Relaxed structures from a DFT study of an ordered monolayer of the thiol C6H5F9S (R-SH → RS* + H*, R = 1H,1H,2H,2H-perfluorohexyl, H* on a surface anion) on bare α-Al2O3(0001)

They can include metastable forms, forms that only their symmetry keeps from distorting, and reference structures, such as a clean host or a free molecule. Many lattices were held, and may come from another functional. Learned potentials proposed many of the starting structures, and made any amorphous part.

A slab (24 Al, 12 C, 18 F, 10 H, 36 O and 2 S atoms), relaxed in rev-vdW-DF2 with the first 15 atoms held:
102
Lattice="1.7966 12.4468 0 -4.4914 1.5559 0 0 0 36" pbc="T T F"
Al -4.49 1.556 1
Al -0.897 4.668 1
Al -1.796 9.335 1
O -1.574 0.59 1.137
O -3.192 2.625 1.137
O -0.621 3.009 1.137
O -2.472 5.258 1.137
O 0.401 5.737 1.137
O -1.519 7.677 1.137
O 1.121 8.369 1.137
O -0.498 10.404 1.137
O -2.417 12.344 1.137
Al -3.592 4.149 2.002
Al 0.001 7.261 2.002
Al -0.897 11.929 2.002
Al -1.796 2.071 2.301
Al -2.693 6.747 2.299
Al 0.899 9.855 2.298
O -0.213 1.626 3.31
O -2.195 3.677 3.304
O -3.871 5.604 3.322
O -1.122 6.287 3.295
O -3.096 8.334 3.299
O -0.285 8.712 3.292
O -2.009 10.958 3.293
O 0.507 11.445 3.288
O -1.177 13.383 3.298
Al -0.907 4.68 4.172
Al -1.795 9.338 4.192
Al -2.69 13.986 4.189
Al -3.598 4.153 4.647
Al 0.014 7.292 4.635
Al -0.901 11.903 4.627
O -3.355 2.536 5.516
O -0.66 3.234 5.514
O 0.188 5.644 5.513
O -1.521 7.868 5.484
O -3.16 9.832 5.491
O -0.659 10.29 5.496
O -2.398 12.565 5.518
O 0.419 12.908 5.47
O -2.288 5.144 5.574
Al -1.797 1.992 6.387
Al -2.725 6.79 6.435
Al 0.919 9.862 6.527
Al -4.484 1.575 6.817
Al -0.851 4.658 6.762
Al -1.763 9.343 6.785
O -0.416 1.61 7.59
O -2.897 8.211 7.631
O -0.239 8.889 7.626
O -2.941 1.185 7.675
O -3.828 5.79 7.659
O -1.218 6.239 7.745
O -2.157 10.875 7.7
O 0.669 11.375 7.701
O -2.039 3.684 7.912
Al -0.893 11.976 8.123
Al 0.176 7.368 8.323
Al -3.744 4.189 8.369
H -1.772 6.131 8.55
H -1.637 3.186 8.667
H -1.148 9.685 9.612
H 0.531 9.916 10.129
F -0.995 12.094 10.119
S 0.199 2.44 10.506
S 0.108 7.041 10.521
C -0.496 9.773 10.497
H -2.337 5.434 10.944
C -0.934 11.027 11.184
C -0.652 8.499 11.331
H -1.721 8.306 11.492
C -3.026 4.829 11.554
F 1.191 11.911 11.643
F -2.191 10.951 11.666
H -2.433 4.022 12.01
F -2.475 1.445 12.208
H 0.438 5.081 12.168
H -0.159 8.572 12.307
C 0.017 11.618 12.268
C -3.679 5.71 12.626
H -0.038 3.649 13.106
C -0.456 12.864 13.074
F -1.441 6.326 13.157
F 0.217 10.616 13.186
F -0.052 1.217 13.666
C -2.678 6.047 13.717
F -3.246 8.344 13.729
F -1.616 12.545 13.723
C -1.267 0.927 14.181
F -2.496 4.965 14.558
C -3.06 7.282 14.587
F -1.786 2.057 14.713
F -0.864 8.084 15.049
F 0.254 5.438 15.219
F 0.672 12.458 15.16
C -2.039 7.751 15.668
F -2.622 10.092 15.724
F -1.826 6.733 16.548
C -2.439 9.007 16.512
F 0.934 7.228 17.232
F -1.425 9.274 17.371

A slab (24 Al, 12 C, 18 F, 10 H, 36 O and 2 S atoms), relaxed in rev-vdW-DF2 with the first 15 atoms held:
102
Lattice="1.7966 12.4468 0 -4.4914 1.5559 0 0 0 36" pbc="T T F"
Al -4.49 1.556 1
Al -0.897 4.668 1
Al -1.796 9.335 1
O -1.574 0.59 1.137
O -3.192 2.625 1.137
O -0.621 3.009 1.137
O -2.472 5.258 1.137
O 0.401 5.737 1.137
O -1.519 7.677 1.137
O 1.121 8.369 1.137
O -0.498 10.404 1.137
O -2.417 12.344 1.137
Al -3.592 4.149 2.002
Al 0.001 7.261 2.002
Al -0.897 11.929 2.002
Al -1.785 2.088 2.303
Al -2.7 6.739 2.301
Al 0.898 9.845 2.295
O -0.236 1.6 3.315
O -2.21 3.673 3.297
O -3.892 5.604 3.299
O -1.12 6.303 3.292
O -3.103 8.335 3.285
O -0.29 8.741 3.316
O -1.989 10.95 3.3
O 0.547 11.45 3.328
O -1.158 13.364 3.313
Al -4.434 1.57 4.222
Al -0.919 4.676 4.202
Al -1.832 9.303 4.206
Al -0.865 11.909 4.519
Al -0.021 7.258 4.645
Al -3.599 4.187 4.674
O -3.166 9.808 5.449
O -3.398 2.519 5.492
O -0.656 3.226 5.488
O -2.281 5.214 5.502
O 0.18 5.654 5.515
O -1.525 7.907 5.514
O -0.627 10.406 5.6
O -2.32 12.503 5.587
O 0.343 12.834 5.672
Al -2.762 6.779 6.499
Al 0.92 9.726 6.483
Al -1.774 2.174 6.638
Al -0.889 4.679 6.81
Al -4.416 1.695 6.875
Al -1.79 9.274 6.887
Al -0.927 11.966 7.107
O -2.078 3.649 7.641
O -3.848 5.803 7.629
O -0.229 8.878 7.628
O -2.172 10.876 7.635
O -2.947 1.142 7.688
O -0.362 1.618 7.712
O -2.963 8.22 7.68
O 0.675 11.364 7.728
O -1.233 6.247 7.842
Al -3.591 4.221 8.357
Al 0.154 7.391 8.493
H 0.815 11.026 8.638
H -1.752 6.008 8.659
H -2.268 2.309 10.049
S -3.164 4.555 10.492
S -0.068 7.822 10.631
H -2.997 7.512 10.868
C -2.503 2.896 10.951
H -4.433 1.927 11.265
H -1.561 3.062 11.493
F -0.87 12.436 11.491
C 0.858 6.523 11.561
H -0.926 5.282 11.743
C -3.529 2.19 11.836
H -2.952 8.611 12.238
C -0.028 5.54 12.328
H 0.545 4.614 12.486
C -1.178 13.377 12.467
H -3.841 2.859 12.652
F 1.175 10.885 12.791
F -1.802 1.214 13.139
F -1.551 10.449 13.347
C -2.171 12.74 13.484
F -1.312 7.106 13.615
C -0.465 6.014 13.694
F -2.371 4.616 13.782
C -1.729 11.46 14.25
F 0.621 6.405 14.441
F -2.44 13.704 14.421
F -0.451 3.758 14.482
C -1.218 4.895 14.485
F 0.559 9.122 14.82
F -0.555 11.717 14.895
C -2.718 10.939 15.344
F -2.209 9.798 15.863
F -3.316 3.477 16.023
C -1.611 5.191 15.966
F -2.483 6.236 15.989
F -2.853 11.837 16.346
C -2.28 3.991 16.72
F -0.503 5.531 16.686
F -1.383 3.006 16.95
F -2.741 4.437 17.913

A slab (24 Al, 12 C, 18 F, 10 H, 36 O and 2 S atoms), relaxed in rev-vdW-DF2 with the first 15 atoms held:
102
Lattice="1.7966 12.4468 0 -4.4914 1.5559 0 0 0 36" pbc="T T F"
Al -4.49 1.556 1
Al -0.897 4.668 1
Al -1.796 9.335 1
O -1.574 0.59 1.137
O -3.192 2.625 1.137
O -0.621 3.009 1.137
O -2.472 5.258 1.137
O 0.401 5.737 1.137
O -1.519 7.677 1.137
O 1.121 8.369 1.137
O -0.498 10.404 1.137
O -2.417 12.344 1.137
Al -3.592 4.149 2.002
Al 0.001 7.261 2.002
Al -0.897 11.929 2.002
Al -1.797 2.076 2.3
Al -2.694 6.74 2.299
Al 0.9 9.856 2.3
O -0.226 1.63 3.297
O -2.193 3.674 3.297
O -3.876 5.605 3.299
O -1.107 6.289 3.306
O -3.085 8.331 3.305
O -0.278 8.711 3.302
O -2.014 10.955 3.306
O 0.497 11.45 3.294
O -1.186 13.376 3.296
Al -0.006 0.007 4.171
Al -0.897 4.658 4.188
Al -1.785 9.336 4.188
Al -3.596 4.152 4.645
Al 0.006 7.245 4.622
Al -0.907 11.944 4.643
O -3.37 2.514 5.463
O -0.608 3.242 5.529
O -2.295 5.183 5.498
O 0.226 5.623 5.537
O -1.501 7.901 5.514
O -3.185 9.8 5.5
O -0.672 10.311 5.52
O -2.458 12.56 5.501
O 0.395 12.922 5.527
Al -2.659 6.768 6.445
Al 0.903 9.816 6.422
Al -1.799 2.087 6.544
Al -4.473 1.621 6.73
Al -0.954 4.661 6.784
Al -1.805 9.36 6.812
O -3.005 1.14 7.627
O -2.065 3.575 7.636
O -2.209 10.913 7.637
O -0.399 1.533 7.665
O -1.291 6.202 7.688
O -2.951 8.215 7.7
O -0.273 8.945 7.684
O -3.866 5.738 7.778
O 0.635 11.385 7.806
Al -0.022 7.294 8.082
Al -1.021 12.014 8.298
Al -3.58 3.951 8.4
H -3.727 6.266 8.595
H 1.117 11.1 8.623
H -0.204 9.646 9.762
F -0.062 7.311 10.146
H -2.566 10.187 10.451
S -1.34 12.266 10.474
S -3.37 4.209 10.593
F -2.155 7.838 10.692
C -0.529 9.604 10.815
H -0.313 0.713 10.892
C -1.707 10.563 11.016
H -1.231 2.234 11.116
C -0.894 8.154 11.06
C -0.284 1.718 11.332
H 0.318 9.892 11.453
F -0.653 5.32 12.126
H -1.975 10.632 12.078
C -0.616 7.651 12.519
F 0.734 7.628 12.718
C -0.034 1.62 12.843
F -2.548 6.297 12.778
C -1.198 6.271 12.938
H -3.484 2.877 13.038
F 1.085 11.776 12.984
F -2.264 0.886 13.283
H -0.201 2.594 13.333
F -1.15 8.611 13.34
C -0.931 0.597 13.507
C -0.943 5.851 14.427
F -1.484 4.62 14.605
F 0.371 5.792 14.718
C -0.748 0.504 15.055
F -3.906 1.95 15.341
F -1.534 6.711 15.281
F 0.831 10.576 15.335
F -1.013 11.792 15.424
F -1.191 1.685 15.595
C 0.308 11.766 15.761
C 0.393 11.756 17.322
F 1.671 11.601 17.732
F -0.335 10.711 17.784
F -0.098 12.892 17.859

A slab (16 Al, 6 C, 9 F, 5 H, 24 O and 1 S atoms), relaxed in rev-vdW-DF2 with the first 10 atoms held:
61
Lattice="2.6948 7.7793 0 -4.4914 1.5559 0 0 0 36" pbc="T T F"
Al -4.49 1.556 1
Al -0.897 4.668 1
O -1.574 0.59 1.137
O -3.192 2.625 1.137
O -0.621 3.009 1.137
O -2.472 5.258 1.137
O 0.401 5.737 1.137
O -1.519 7.677 1.137
Al -3.592 4.149 2.002
Al 0.001 7.261 2.002
Al -1.795 2.075 2.3
Al -2.693 6.741 2.302
O -0.216 1.617 3.294
O -2.196 3.665 3.299
O 0.615 4.047 3.294
O -1.11 6.292 3.296
O 1.402 6.781 3.305
O -0.279 8.713 3.311
Al -0.002 0.001 4.185
Al -0.898 4.671 4.187
Al -3.585 4.16 4.63
Al 0.005 7.249 4.639
O -1.382 0.489 5.531
O -3.41 2.52 5.52
O -0.622 3.198 5.481
O -2.268 5.149 5.487
O 0.234 5.627 5.514
O -1.515 7.874 5.524
Al -1.829 2.103 6.415
Al -2.687 6.708 6.519
Al -0.875 4.633 6.78
Al -1.769 9.284 6.788
O -2.009 3.514 7.624
O 0.648 4.198 7.634
O -2.912 1.111 7.68
O -1.287 6.151 7.708
O 1.591 6.683 7.726
O -0.319 1.549 7.765
Al -0.007 7.225 8.08
Al -3.419 4.228 8.335
H -0.912 1.455 8.543
H -0.157 5.002 9.646
H 1.534 5.229 10.123
F -0.032 7.408 10.107
S -3.389 3.936 10.546
C 0.514 5.106 10.517
C 0.101 6.378 11.186
C 0.368 3.842 11.369
F 2.257 7.268 11.519
H -0.7 3.658 11.56
F -1.128 6.302 11.742
F -2.223 1.506 12.064
C 1.106 7.005 12.203
H 0.892 3.928 12.329
C 0.684 8.293 12.969
F 1.339 6.039 13.15
F 0.188 1.368 13.485
F -0.473 8.031 13.653
C -1.002 1.059 14.037
F -1.531 2.187 14.57
F 1.883 7.943 15.03

A slab (16 Al, 6 C, 9 F, 5 H, 24 O and 1 S atoms), relaxed in rev-vdW-DF2 with the first 10 atoms held:
61
Lattice="2.6948 7.7793 0 -4.4914 1.5559 0 0 0 36" pbc="T T F"
Al -4.49 1.556 1
Al -0.897 4.668 1
O -1.574 0.59 1.137
O -3.192 2.625 1.137
O -0.621 3.009 1.137
O -2.472 5.258 1.137
O 0.401 5.737 1.137
O -1.519 7.677 1.137
Al -3.592 4.149 2.002
Al 0.001 7.261 2.002
Al -1.796 2.076 2.3
Al -2.693 6.743 2.302
O -0.22 1.62 3.302
O -2.192 3.667 3.29
O 0.615 4.045 3.296
O -1.113 6.292 3.304
O 1.4 6.787 3.299
O -0.279 8.712 3.307
Al 0 0.001 4.185
Al -0.896 4.662 4.187
Al 0.896 2.586 4.624
Al 0.003 7.275 4.646
O -3.358 2.524 5.496
O -0.608 3.228 5.515
O -2.278 5.141 5.475
O 0.237 5.645 5.507
O -1.545 7.906 5.509
O 1.308 8.254 5.556
Al -2.683 6.694 6.396
Al -1.784 2.097 6.539
Al -4.45 1.611 6.765
Al -0.88 4.696 6.804
O -1.304 6.267 7.601
O -2.967 1.143 7.664
O -0.357 1.567 7.686
O -2.012 3.599 7.692
O 0.654 4.3 7.676
O 1.545 6.738 7.833
Al -3.567 4.206 8.09
Al -0.126 7.323 8.31
H 1.946 6.258 8.6
H -0.748 0.931 9.642
F -3.576 4.15 10.137
H -2.879 1.905 10.464
S -0.515 7.292 10.502
F -1.063 3.482 10.621
C -0.911 1.099 10.721
C -2.413 1.077 11.007
C -0.288 2.445 11.001
H -0.392 0.31 11.281
F 0.657 4.987 12.043
H -2.61 1.192 12.08
F -2.126 5.177 12.377
C 0.192 2.679 12.474
C 1.095 3.919 12.762
F -3.635 3.123 12.905
F -0.957 2.782 13.217
C 1.15 4.352 14.264
F -2.373 6.841 14.409
F -0.023 4.889 14.663
F -3.051 4.85 15.057

A slab (16 Al, 6 C, 9 F, 5 H, 24 O and 1 S atoms), relaxed in rev-vdW-DF2 with the first 10 atoms held:
61
Lattice="2.6948 7.7793 0 -4.4914 1.5559 0 0 0 36" pbc="T T F"
Al -4.49 1.556 1
Al -0.897 4.668 1
O -1.574 0.59 1.137
O -3.192 2.625 1.137
O -0.621 3.009 1.137
O -2.472 5.258 1.137
O 0.401 5.737 1.137
O -1.519 7.677 1.137
Al -3.592 4.149 2.002
Al 0.001 7.261 2.002
Al -1.796 2.075 2.3
Al -2.693 6.743 2.301
O -0.22 1.62 3.304
O -2.191 3.665 3.29
O 0.615 4.043 3.294
O -1.114 6.294 3.302
O 1.401 6.789 3.298
O -0.278 8.714 3.31
Al 0 0.001 4.189
Al -0.895 4.662 4.183
Al -3.595 4.14 4.622
Al 0.003 7.277 4.647
O -3.361 2.528 5.506
O -0.608 3.224 5.518
O -2.277 5.137 5.47
O 0.243 5.642 5.493
O -1.547 7.91 5.507
O 1.309 8.255 5.563
Al -2.677 6.694 6.39
Al -1.784 2.097 6.545
Al -4.457 1.613 6.776
Al -0.878 4.694 6.793
O -1.284 6.266 7.571
O -2.964 1.136 7.652
O -0.359 1.565 7.718
O -2.011 3.603 7.702
O 0.659 4.31 7.66
O 1.556 6.743 7.868
Al 0.921 2.665 8.079
Al -0.117 7.322 8.305
H 1.976 6.276 8.644
H -3.894 2.034 9.688
H -2.174 2.224 10.031
F 0.902 2.881 10.113
S -0.856 7.137 10.406
C -3.161 2.123 10.509
C -3.534 3.414 11.172
C -0.571 8.655 11.389
F -1.399 4.263 11.648
F -0.307 1.806 11.67
H 0.319 8.522 12.015
H -1.443 8.73 12.057
F 1.168 4.698 12.195
C -2.581 3.988 12.26
C -3.047 5.244 13.062
F -2.405 2.976 13.174
F -0.877 6.187 13.567
F 0.312 3.356 13.758
C -2.042 5.801 14.127
F -2.614 6.884 14.708
F -1.79 4.884 15.084

A slab (40 Al, 12 C, 18 F, 10 H, 60 O and 2 S atoms), relaxed in rev-vdW-DF2 with the first 25 atoms held:
142
Lattice="-9.881 7.7793 0 -2.6948 -7.7793 0 0 0 36" pbc="T T F"
Al -2.694 -7.779 1
Al -3.592 -3.111 1
Al -8.084 -1.556 1
Al -4.49 1.556 1
Al -8.982 3.112 1
O -5.887 -5.154 1.137
O -3.316 -4.77 1.137
O -7.807 -3.214 1.137
O -5.167 -2.522 1.137
O -2.294 -2.043 1.137
O -9.658 -0.966 1.137
O -6.786 -0.487 1.137
O -4.214 -0.102 1.137
O -1.574 0.59 1.137
O -11.277 1.069 1.137
O -8.705 1.453 1.137
O -6.065 2.146 1.137
O -10.557 3.702 1.137
O -7.684 4.181 1.137
O -9.604 6.121 1.137
Al -1.796 -5.186 2.002
Al -6.287 -3.63 2.002
Al -2.694 -0.518 2.002
Al -7.185 1.038 2.002
Al -8.084 5.705 2.002
Al -4.491 -5.697 2.295
Al -5.403 -1.036 2.306
Al -9.868 0.517 2.301
Al -6.293 3.637 2.308
Al -10.771 5.176 2.3
O -2.941 -6.175 3.326
O -4.896 -4.122 3.293
O -2.103 -3.711 3.316
O -6.565 -2.178 3.301
O -3.799 -1.492 3.313
O -1.291 -0.975 3.309
O -11.046 -0.627 3.282
O -8.286 0.062 3.294
O -5.751 0.547 3.319
O -2.987 0.934 3.315
O -10.294 2.114 3.29
O -7.467 2.478 3.291
O -4.708 3.19 3.29
O -9.206 4.734 3.295
O -6.685 5.227 3.295
Al -3.645 -3.13 4.21
Al -8.085 -1.557 4.22
Al -12.505 -0.029 4.175
Al -4.508 1.613 4.19
Al -8.972 3.101 4.2
Al -2.697 -0.505 4.499
Al -1.799 -5.188 4.626
Al -6.31 -3.613 4.674
Al -7.197 1.021 4.659
Al -8.06 5.688 4.667
O -3.314 -4.532 5.501
O -7.831 -3.003 5.503
O -4.97 -2.626 5.503
O -9.472 -1.05 5.497
O -6.955 -0.603 5.522
O -11.508 0.962 5.49
O -8.724 1.654 5.506
O -5.871 2.024 5.49
O -3.379 2.489 5.504
O -10.384 3.586 5.467
O -7.869 4.052 5.488
O -9.637 6.355 5.489
O -2.448 -2.005 5.623
O -4.097 0.05 5.675
O -1.542 0.42 5.719
Al -4.482 -5.616 6.506
Al -10.723 5.106 6.451
Al -5.465 -1.081 6.621
Al -9.857 0.503 6.561
Al -6.304 3.673 6.575
Al -8.113 -1.566 6.842
Al -12.497 0.04 6.813
Al -4.594 1.613 6.808
Al -8.971 3.108 6.812
Al -3.663 -3.133 6.887
Al -2.763 -0.569 7.017
O -2.069 -3.519 7.641
O -9.38 4.673 7.617
O -3.093 -6.221 7.694
O -4.807 -4.244 7.671
O -6.595 -2.028 7.702
O -3.997 -1.579 7.704
O -1.161 -1.07 7.741
O -11.042 -0.456 7.662
O -8.463 -0.015 7.719
O -5.651 0.462 7.699
O -2.997 1.093 7.741
O -10.136 2.014 7.674
O -7.468 2.688 7.682
O -4.883 3.107 7.683
O -6.576 5.138 7.669
Al -1.794 -5.15 8.112
Al -7.197 1.067 8.154
Al -8.104 5.687 8.298
Al -6.337 -3.635 8.356
H -0.992 -1.447 8.632
H -2.836 1.349 8.669
H -6.974 -1.142 9.658
H -10.029 0.072 9.919
F -1.826 -4.887 10.043
F -7.117 1.212 10.115
H -2.627 -7.143 10.241
H -4.704 -1.878 10.21
S -8.549 5.809 10.496
S -6.211 -3.781 10.593
C -6.663 -1.089 10.716
F -5.016 0.672 10.743
C -10.606 -0.278 10.788
C -5.528 -2.106 10.903
C -6.296 0.336 11.021
C -11.778 0.667 11.068
H -7.539 -1.368 11.323
C -11.356 2.11 11.265
F -10.026 2.289 11.387
F -2.315 -2.713 11.557
H -9.942 -0.31 11.662
H -5.145 -2.094 11.932
F -6.554 3.126 11.884
H -12.318 0.335 11.969
F -3.559 -5.085 12.203
C -2.221 -4.935 12.417
C -6.65 0.812 12.463
F -8.003 0.69 12.633
C -1.908 -3.424 12.651
F -10.448 4.512 12.822
C -6.223 2.256 12.876
F -4.873 2.261 13.071
F -6.033 -0.078 13.304
F -11.758 2.165 13.564
F -3.935 -2.988 13.895
C -2.598 -2.788 13.905
F -2.362 -1.454 13.885
F -8.206 2.996 14.029
C -6.884 2.78 14.193
F -6.298 3.95 14.535
F -2.089 -3.299 15.045
F -6.706 1.894 15.203

A slab (40 Al, 12 C, 18 F, 10 H, 60 O and 2 S atoms), relaxed in rev-vdW-DF2 with the first 25 atoms held:
142
Lattice="-9.881 7.7793 0 -2.6948 -7.7793 0 0 0 36" pbc="T T F"
Al -2.694 -7.779 1
Al -3.592 -3.111 1
Al -8.084 -1.556 1
Al -4.49 1.556 1
Al -8.982 3.112 1
O -5.887 -5.154 1.137
O -3.316 -4.77 1.137
O -7.807 -3.214 1.137
O -5.167 -2.522 1.137
O -2.294 -2.043 1.137
O -9.658 -0.966 1.137
O -6.786 -0.487 1.137
O -4.214 -0.102 1.137
O -1.574 0.59 1.137
O -11.277 1.069 1.137
O -8.705 1.453 1.137
O -6.065 2.146 1.137
O -10.557 3.702 1.137
O -7.684 4.181 1.137
O -9.604 6.121 1.137
Al -1.796 -5.186 2.002
Al -6.287 -3.63 2.002
Al -2.694 -0.518 2.002
Al -7.185 1.038 2.002
Al -8.084 5.705 2.002
Al -4.497 -5.701 2.306
Al -0.907 -2.592 2.3
Al -5.384 -1.039 2.303
Al -9.875 0.523 2.296
Al -6.279 3.623 2.302
O -2.907 -6.148 3.293
O -4.884 -4.111 3.299
O -2.075 -3.731 3.303
O -6.561 -2.179 3.292
O -3.794 -1.494 3.294
O -1.266 -1.014 3.327
O -11.076 -0.622 3.302
O -8.319 0.055 3.317
O -5.793 0.561 3.297
O -2.971 0.921 3.298
O -10.284 2.107 3.297
O -7.485 2.51 3.314
O -4.707 3.172 3.292
O -9.198 4.732 3.307
O -6.685 5.237 3.298
Al -2.7 -7.737 4.189
Al -3.591 -3.112 4.195
Al -8.049 -1.58 4.208
Al -4.482 1.553 4.209
Al -9.017 3.106 4.212
Al -8.082 5.708 4.506
Al -1.809 -5.181 4.648
Al -7.173 1.052 4.626
Al -6.276 -3.654 4.66
Al -2.691 -0.529 4.659
O -3.322 -4.577 5.514
O -7.804 -3.001 5.486
O -4.962 -2.611 5.496
O -2.486 -2.155 5.548
O -7.01 -0.59 5.495
O -4.222 0.079 5.502
O -1.359 0.472 5.49
O -11.457 0.939 5.517
O -8.706 1.684 5.49
O -5.877 2.034 5.504
O -3.361 2.486 5.49
O -10.381 3.583 5.513
O -9.579 -1.111 5.589
O -7.865 4.176 5.593
O -9.482 6.273 5.654
Al -5.43 -1.033 6.43
Al -9.839 0.557 6.452
Al -4.517 -5.694 6.564
Al -0.946 -2.621 6.595
Al -6.206 3.585 6.583
Al -3.615 -3.156 6.79
Al -0.079 0.025 6.8
Al -4.452 1.525 6.828
Al -8.03 -1.61 6.867
Al -9.012 3.067 6.854
Al -8.079 5.577 7.073
O -6.481 -2.031 7.644
O -7.458 2.638 7.647
O -3.071 -6.263 7.732
O -4.75 -4.21 7.673
O -2.109 -3.546 7.715
O -1.147 -1.109 7.666
O -11.045 -0.499 7.698
O -8.483 -0.035 7.666
O -5.608 0.4 7.661
O -2.935 1.077 7.662
O -10.155 1.946 7.687
O -4.835 3.055 7.68
O -9.396 4.611 7.683
O -6.517 5.093 7.659
O -3.943 -1.571 7.797
Al -7.162 1.004 8.036
Al -1.809 -5.174 8.129
Al -6.297 -3.666 8.334
Al -2.574 -0.446 8.406
H -4.567 -1.706 8.553
H -10.785 -0.27 8.61
H -10.566 5.072 9.736
F -7.099 1.128 10.118
F -11.515 2.644 10.075
F -8.663 3.318 10.127
H -3.202 -2.927 10.231
S -6.207 -3.258 10.539
F -9.812 0.693 10.481
S -2.703 -0.561 10.622
H -4.705 -5.186 10.687
C -1.08 -2.851 10.759
C -2.53 -2.365 10.898
C -10.821 3.48 11.125
H -3.665 2.173 11.19
C -9.358 2.944 11.23
C -5.581 -4.832 11.254
C -7.659 0.923 11.408
C -9.152 1.406 11.445
H -10.307 5.491 11.449
F -7.602 -0.382 11.648
H -2.88 -2.526 11.927
F -11.479 3.126 12.248
F -6.883 1.598 12.252
F -8.819 3.576 12.324
F -3.687 -6.422 12.747
C -5.205 -4.568 12.715
F -9.641 1.051 12.663
H -4.422 -3.797 12.766
H -6.077 -4.183 13.27
C -4.713 -5.802 13.441
F -3.038 1.055 13.577
F -3.303 -4.436 14.799
C -4.161 -5.507 14.869
F -12.011 1.027 14.997
F -1.327 -0.086 15.326
C -3.38 -6.68 15.547
F -5.214 -5.149 15.673
C -3.197 -6.537 17.093
F -2.692 -5.321 17.405
F -12.212 0.294 17.522
F -1.673 1.073 17.742

A slab (40 Al, 12 C, 18 F, 10 H, 60 O and 2 S atoms), relaxed in rev-vdW-DF2 with the first 25 atoms held:
142
Lattice="-9.881 7.7793 0 -2.6948 -7.7793 0 0 0 36" pbc="T T F"
Al -2.694 -7.779 1
Al -3.592 -3.111 1
Al -8.084 -1.556 1
Al -4.49 1.556 1
Al -8.982 3.112 1
O -5.887 -5.154 1.137
O -3.316 -4.77 1.137
O -7.807 -3.214 1.137
O -5.167 -2.522 1.137
O -2.294 -2.043 1.137
O -9.658 -0.966 1.137
O -6.786 -0.487 1.137
O -4.214 -0.102 1.137
O -1.574 0.59 1.137
O -11.277 1.069 1.137
O -8.705 1.453 1.137
O -6.065 2.146 1.137
O -10.557 3.702 1.137
O -7.684 4.181 1.137
O -9.604 6.121 1.137
Al -1.796 -5.186 2.002
Al -6.287 -3.63 2.002
Al -2.694 -0.518 2.002
Al -7.185 1.038 2.002
Al -8.084 5.705 2.002
Al -4.492 -5.697 2.299
Al -5.396 -1.036 2.306
Al -9.874 0.52 2.3
Al -6.286 3.632 2.306
Al -10.775 5.179 2.3
O -2.933 -6.17 3.322
O -4.893 -4.115 3.287
O -2.095 -3.717 3.313
O -6.573 -2.177 3.299
O -3.797 -1.495 3.298
O -1.287 -0.983 3.302
O -11.048 -0.625 3.298
O -8.299 0.063 3.302
O -5.76 0.552 3.318
O -2.977 0.932 3.309
O -10.289 2.114 3.289
O -7.468 2.483 3.296
O -4.711 3.184 3.297
O -9.202 4.735 3.298
O -6.687 5.231 3.299
Al -3.635 -3.128 4.212
Al -8.084 -1.557 4.198
Al -12.533 -0.016 4.186
Al -4.481 1.589 4.221
Al -8.982 3.101 4.19
Al -2.694 -0.515 4.515
Al -1.812 -5.179 4.635
Al -7.186 1.023 4.641
Al -6.296 -3.614 4.665
Al -8.073 5.707 4.653
O -3.316 -4.533 5.514
O -7.847 -2.988 5.506
O -4.977 -2.609 5.488
O -6.962 -0.599 5.507
O -11.476 0.967 5.491
O -8.707 1.664 5.509
O -5.866 2.02 5.491
O -3.385 2.529 5.5
O -10.368 3.593 5.471
O -7.853 4.077 5.496
O -9.624 6.357 5.495
O -2.45 -2.033 5.584
O -9.476 -1.079 5.557
O -4.122 0.059 5.602
O -1.494 0.424 5.67
Al -6.283 3.592 6.419
Al -10.739 5.134 6.435
Al -4.519 -5.625 6.609
Al -5.435 -1.059 6.593
Al -9.859 0.529 6.558
Al -8.063 -1.52 6.798
Al -12.507 0.068 6.796
Al -8.972 3.131 6.804
Al -3.623 -3.096 6.851
Al -4.516 1.638 6.883
Al -2.783 -0.433 7.1
O -2.041 -3.491 7.641
O -9.373 4.695 7.613
O -3.054 -6.212 7.695
O -4.743 -4.174 7.69
O -6.594 -2.02 7.687
O -3.985 -1.546 7.673
O -1.167 -1.057 7.712
O -11.045 -0.43 7.667
O -8.458 -0.002 7.715
O -5.661 0.485 7.676
O -2.986 1.181 7.696
O -10.112 2.034 7.687
O -7.445 2.738 7.661
O -4.916 3.196 7.661
O -6.565 5.169 7.828
Al -1.783 -5.125 8.101
Al -7.196 1.102 8.131
Al -6.27 -3.636 8.339
Al -8.223 5.76 8.356
H -6.12 4.658 8.547
H -1.075 -1.411 8.621
H -6.986 -1.027 9.597
H -10.041 0.13 9.939
F -1.802 -4.851 10.038
F -7.146 1.325 10.083
H -2.657 -7.111 10.195
H -4.802 -1.839 10.284
S -6.392 -3.687 10.572
S -8.496 5.833 10.559
C -6.752 -0.981 10.675
F -5.065 0.735 10.741
C -10.627 -0.215 10.805
C -5.673 -2.039 10.926
C -6.348 0.426 11.004
C -11.833 0.698 11.044
H -7.675 -1.227 11.225
C -11.441 2.143 11.274
F -2.587 -2.709 11.478
F -10.125 2.327 11.515
H -9.979 -0.209 11.69
H -12.393 0.348 11.926
F -6.584 3.211 11.866
H -5.352 -2.042 11.975
F -3.716 -5.111 12.07
C -2.402 -4.912 12.364
C -6.715 0.902 12.443
C -2.155 -3.386 12.582
F -8.073 0.804 12.598
F -10.704 4.621 12.752
C -6.27 2.338 12.863
F -4.924 2.325 13.069
F -6.127 0 13.292
F -2.104 -5.557 13.544
C -2.882 -2.777 13.83
F -2.786 -1.428 13.765
F -4.191 -3.115 13.856
F -8.252 3.129 13.984
C -6.938 2.877 14.17
F -6.328 4.03 14.524
F -2.304 -3.196 14.975
F -6.802 1.985 15.18
